Relaxed surfaces of CaFe5O9 (P21/c)

Miller indices refer to the conventional cell with roughly a = 22.6 Å, b = 5.2 Å, c = 5.5 Å, beta = 98.0°. A slab's termination, or an adsorbate's site, needn't be the most stable one. Unless it was free, the lattice is the bulk crystal's, which may come from another functional.

A (100) slab (4 Ca, 20 Fe and 36 O atoms), relaxed in r2SCAN+U:
60
Lattice="5.1143 0 0 0 5.4668 0 0 0 35.5217" pbc="T T F"
O 2.925 1.082 6.289
O 4.738 3.815 6.286
Ca 0 1.576 6.427
Ca 2.548 4.307 6.426
O 0.944 5.464 7.646
O 1.605 2.733 7.653
Fe 2.562 1.335 8.118
Fe 5.1 4.07 8.117
O 4.276 2.329 8.531
O 3.389 5.065 8.534
O 1.807 1.268 9.902
O 0.743 4.002 9.904
Fe 0.017 2.068 10.258
Fe 2.533 4.803 10.26
O 4.128 0.598 11.053
O 3.535 3.332 11.053
Fe 2.571 1.82 11.79
Fe 5.093 4.552 11.79
O 0.785 2.59 12.13
O 1.764 5.324 12.13
O 3.34 1.677 13.573
O 4.325 4.41 13.573
Fe 5.113 2.455 13.917
Fe 2.549 5.187 13.917
O 0.994 0.954 14.679
O 1.555 3.686 14.679
Fe 2.56 2.191 15.444
Fe 5.102 4.926 15.444
O 3.331 0.232 15.801
O 4.329 2.966 15.801
O 1.773 2.059 17.224
O 0.775 4.792 17.224
Fe 2.544 0.101 17.58
Fe 0.001 2.833 17.58
O 4.111 1.337 18.345
O 3.55 4.072 18.345
Fe 2.554 2.573 19.107
Fe 5.104 5.304 19.108
O 1.765 0.615 19.45
O 0.78 3.348 19.452
O 3.341 2.435 20.894
O 4.32 5.169 20.894
Fe 2.533 0.472 21.234
Fe 0.009 3.207 21.235
O 0.978 1.694 21.972
O 1.57 4.427 21.972
Fe 5.088 0.224 22.766
Fe 2.569 2.956 22.765
O 3.298 1.023 23.121
O 4.362 3.756 23.119
O 1.714 2.696 24.489
O 0.829 5.431 24.492
Fe 2.542 0.955 24.905
Fe 0.006 3.686 24.907
O 4.158 2.294 25.378
O 3.5 5.025 25.37
Ca 5.105 0.714 26.594
Ca 2.556 3.451 26.597
O 2.181 1.209 26.735
O 0.366 3.941 26.739

A (100) slab with H added as an adsorbate (4 Ca, 20 Fe, 1 H and 36 O atoms, net moment 1 μB), relaxed in r2SCAN+U with the first 20 atoms held:
61
Lattice="5.1143 0 0 0 5.4668 0 0 0 35.5217" pbc="T T F"
O 2.925 1.082 6.289
O 4.738 3.815 6.286
Ca 0 1.576 6.427
Ca 2.548 4.307 6.426
O 0.944 5.464 7.646
O 1.605 2.733 7.653
Fe 2.562 1.335 8.118
Fe 5.1 4.07 8.117
O 4.276 2.329 8.531
O 3.389 5.065 8.534
O 1.807 1.268 9.902
O 0.743 4.002 9.904
Fe 0.017 2.068 10.258
Fe 2.533 4.803 10.26
O 4.128 0.598 11.053
O 3.535 3.332 11.053
Fe 2.571 1.82 11.79
Fe 5.093 4.552 11.79
O 0.785 2.59 12.13
O 1.764 5.324 12.13
O 3.341 1.672 13.574
O 4.327 4.405 13.573
Fe 0.001 2.449 13.917
Fe 2.552 5.18 13.916
O 0.996 0.948 14.68
O 1.558 3.679 14.68
Fe 2.562 2.181 15.447
Fe 5.107 4.918 15.446
O 3.335 0.222 15.801
O 4.332 2.958 15.8
O 1.776 2.042 17.228
O 0.784 4.779 17.225
Fe 2.557 0.081 17.583
Fe 0.003 2.821 17.58
O 4.12 1.319 18.339
O 3.555 4.051 18.35
Fe 2.552 2.547 19.107
Fe 0.009 5.295 19.106
O 1.783 0.592 19.466
O 0.781 3.33 19.454
O 3.331 2.39 20.894
O 4.352 5.175 20.886
Fe 2.591 0.451 21.243
Fe 5.086 3.2 21.216
O 1.005 1.704 22.014
O 1.563 4.433 21.997
Fe 0.094 0.218 22.842
Fe 2.502 2.919 22.809
O 4.302 3.718 23.009
O 3.371 0.977 23.201
O 1.045 0.008 24.566
O 1.701 2.783 24.563
Fe 5.049 3.495 24.714
Fe 2.722 0.822 24.994
O 4.146 2.051 25.527
O 3.81 4.742 25.502
Ca 2.563 3.317 26.643
Ca 0.084 0.507 26.723
O 2.252 0.988 26.763
O 0.487 3.825 27.741
H 0.541 3.697 28.694

A (100) slab with H added as an adsorbate (4 Ca, 20 Fe, 1 H and 36 O atoms, net moment 1 μB), relaxed in r2SCAN+U with the first 20 atoms held:
61
Lattice="5.1143 0 0 0 5.4668 0 0 0 35.5217" pbc="T T F"
O 2.925 1.082 6.289
O 4.738 3.815 6.286
Ca 0 1.576 6.427
Ca 2.548 4.307 6.426
O 0.944 5.464 7.646
O 1.605 2.733 7.653
Fe 2.562 1.335 8.118
Fe 5.1 4.07 8.117
O 4.276 2.329 8.531
O 3.389 5.065 8.534
O 1.807 1.268 9.902
O 0.743 4.002 9.904
Fe 0.017 2.068 10.258
Fe 2.533 4.803 10.26
O 4.128 0.598 11.053
O 3.535 3.332 11.053
Fe 2.571 1.82 11.79
Fe 5.093 4.552 11.79
O 0.785 2.59 12.13
O 1.764 5.324 12.13
O 3.339 1.678 13.574
O 4.326 4.411 13.573
Fe 5.114 2.456 13.917
Fe 2.55 5.187 13.917
O 0.994 0.956 14.679
O 1.556 3.687 14.68
Fe 2.56 2.19 15.446
Fe 5.104 4.927 15.445
O 3.332 0.233 15.801
O 4.329 2.968 15.8
O 1.772 2.058 17.227
O 0.779 4.795 17.225
Fe 2.55 0.099 17.583
Fe 0.001 2.839 17.58
O 4.114 1.339 18.339
O 3.551 4.071 18.351
Fe 2.551 2.566 19.106
Fe 0 5.315 19.108
O 1.776 0.613 19.463
O 0.78 3.351 19.453
O 3.332 2.416 20.893
O 4.34 5.202 20.888
Fe 2.569 0.473 21.245
Fe 5.098 3.223 21.217
O 1.001 1.721 22.004
O 1.564 4.45 21.995
Fe 0.048 0.245 22.829
Fe 2.525 2.942 22.776
O 4.305 3.752 23.01
O 3.362 1.031 23.209
O 1.745 2.717 24.554
O 0.927 5.409 24.571
Fe 5.079 3.619 24.715
Fe 2.66 0.937 25.002
O 3.649 4.931 25.472
O 4.215 2.292 25.637
Ca 0.027 0.629 26.726
Ca 2.519 3.443 26.661
O 2.194 1.14 26.762
O 0.474 4.026 27.762
H 0.457 3.845 28.706

A (100) slab with H added as an adsorbate (4 Ca, 20 Fe, 1 H and 36 O atoms, net moment 1 μB), relaxed in r2SCAN+U with the first 20 atoms held:
61
Lattice="5.1143 0 0 0 5.4668 0 0 0 35.5217" pbc="T T F"
O 2.925 1.082 6.289
O 4.738 3.815 6.286
Ca 0 1.576 6.427
Ca 2.548 4.307 6.426
O 0.944 5.464 7.646
O 1.605 2.733 7.653
Fe 2.562 1.335 8.118
Fe 5.1 4.07 8.117
O 4.276 2.329 8.531
O 3.389 5.065 8.534
O 1.807 1.268 9.902
O 0.743 4.002 9.904
Fe 0.017 2.068 10.258
Fe 2.533 4.803 10.26
O 4.128 0.598 11.053
O 3.535 3.332 11.053
Fe 2.571 1.82 11.79
Fe 5.093 4.552 11.79
O 0.785 2.59 12.13
O 1.764 5.324 12.13
O 3.339 1.676 13.574
O 4.325 4.41 13.573
Fe 5.113 2.455 13.917
Fe 2.55 5.186 13.917
O 0.994 0.954 14.679
O 1.555 3.686 14.679
Fe 2.559 2.189 15.445
Fe 5.104 4.926 15.444
O 3.333 0.232 15.8
O 4.329 2.967 15.799
O 1.77 2.055 17.225
O 0.78 4.791 17.224
Fe 2.552 0.099 17.582
Fe 5.112 2.833 17.579
O 4.114 1.334 18.339
O 3.55 4.068 18.345
Fe 2.547 2.568 19.104
Fe 0.005 5.307 19.099
O 1.774 0.612 19.464
O 0.774 3.345 19.454
O 3.325 2.431 20.884
O 4.343 5.186 20.883
Fe 2.571 0.474 21.248
Fe 5.088 3.217 21.224
O 0.996 1.721 22.014
O 1.558 4.44 21.989
Fe 0.016 0.234 22.778
Fe 2.511 2.931 22.795
O 4.294 3.744 23.047
O 3.358 1.016 23.136
O 0.908 5.372 24.547
O 1.643 2.799 24.588
Fe 5.088 3.648 24.783
Fe 2.637 0.803 24.968
O 4.272 2.252 25.528
O 3.801 4.762 25.543
Ca 2.574 3.32 26.729
Ca 0.087 0.612 26.777
O 2.289 1.069 26.84
O 0.471 3.92 27.754
H 0.6 3.909 28.707

A (100) slab (4 Ca, 20 Fe and 36 O atoms, net moment 2 μB), relaxed in r2SCAN+U with the first 20 atoms held:
60
Lattice="5.1143 0 0 0 5.4668 0 0 0 35.5217" pbc="T T F"
O 2.925 1.082 6.289
O 4.738 3.815 6.286
Ca 0 1.576 6.427
Ca 2.548 4.307 6.426
O 0.944 5.464 7.646
O 1.605 2.733 7.653
Fe 2.562 1.335 8.118
Fe 5.1 4.07 8.117
O 4.276 2.329 8.531
O 3.389 5.065 8.534
O 1.807 1.268 9.902
O 0.743 4.002 9.904
Fe 0.017 2.068 10.258
Fe 2.533 4.803 10.26
O 4.128 0.598 11.053
O 3.535 3.332 11.053
Fe 2.571 1.82 11.79
Fe 5.093 4.552 11.79
O 0.785 2.59 12.13
O 1.764 5.324 12.13
O 3.34 1.676 13.573
O 4.326 4.41 13.573
Fe 0.001 2.454 13.916
Fe 2.55 5.186 13.916
O 0.995 0.953 14.679
O 1.556 3.686 14.679
Fe 2.562 2.19 15.444
Fe 5.105 4.924 15.444
O 3.334 0.233 15.8
O 4.331 2.965 15.799
O 1.774 2.057 17.223
O 0.78 4.79 17.225
Fe 2.55 0.102 17.581
Fe 0.003 2.83 17.579
O 4.115 1.334 18.346
O 3.553 4.071 18.342
Fe 2.556 2.573 19.108
Fe 0 5.301 19.102
O 1.77 0.615 19.455
O 0.778 3.344 19.453
O 3.334 2.452 20.888
O 4.333 5.158 20.893
Fe 2.553 0.471 21.237
Fe 5.111 3.206 21.231
O 0.983 1.704 21.989
O 1.565 4.427 21.976
Fe 5.094 0.221 22.76
Fe 2.524 2.942 22.793
O 3.313 1.013 23.072
O 4.343 3.746 23.144
O 1.582 2.779 24.531
O 0.834 5.412 24.496
Fe 2.541 0.831 24.881
Fe 5.061 3.662 24.933
O 4.136 2.216 25.334
O 3.66 4.799 25.422
Ca 0.034 0.654 26.618
Ca 2.563 3.31 26.641
O 0.404 3.821 26.734
O 2.261 1.051 26.805
